Relaxed surfaces of Rh2Sb4CdCu2Mg3 (Pm)

Miller indices refer to the conventional cell with roughly a = 17.5 Å, b = 4.4 Å, c = 6.2 Å, beta = 90.0°. A slab's termination, or an adsorbate's site, needn't be the most stable one. Unless it was free, the lattice is the bulk crystal's, which may come from another functional.

A (100) slab with CO added as an adsorbate (CCd4Cu8Mg12ORh8Sb16), relaxed in RPBE with the first 36 atoms held:
50
Lattice="4.4792 6.3488 0 -4.4792 6.3488 0 0 0 30.0854" pbc="T T F"
Sb 0 4.88 5.903
Sb 0 11.229 5.903
Cu -2.24 3.451 6.005
Cu 2.24 3.451 6.005
Cd 0 1.816 6.069
Cd 0 8.164 6.069
Mg -2.24 4.802 8.247
Mg 2.24 4.802 8.247
Rh 0 6.342 8.203
Rh 0 12.69 8.203
Sb -2.24 7.906 8.28
Sb 2.24 7.906 8.28
Mg 0 1.582 10.471
Cu -2.24 3.191 10.469
Cu 2.24 3.191 10.469
Sb 0 4.796 10.456
Mg 0 7.931 10.471
Sb 0 11.144 10.456
Rh 0 0.012 12.686
Mg -2.24 4.805 12.687
Mg 2.24 4.805 12.687
Rh 0 6.361 12.686
Sb -2.24 7.927 12.68
Sb 2.24 7.927 12.68
Mg 0 1.59 14.901
Cu -2.24 3.187 14.905
Cu 2.24 3.187 14.905
Sb 0 4.784 14.908
Mg 0 7.939 14.901
Sb 0 11.133 14.908
Rh 0 0.018 17.126
Mg -2.24 4.803 17.117
Mg 2.24 4.803 17.117
Rh 0 6.367 17.126
Sb -2.24 7.926 17.134
Sb 2.24 7.926 17.134
Mg 0 1.622 19.326
Sb 0 11.155 19.349
Sb 0 4.795 19.38
Mg 0 7.885 19.422
Cu -2.21 9.536 19.355
Cu 2.21 9.536 19.355
Rh 0 0.047 21.433
Sb -2.285 7.888 21.565
Sb 2.285 7.888 21.565
Rh 0 6.301 21.768
Cd -2.228 4.59 21.873
Cd 2.228 4.59 21.873
C 0 6.52 23.625
O 0 6.678 24.777
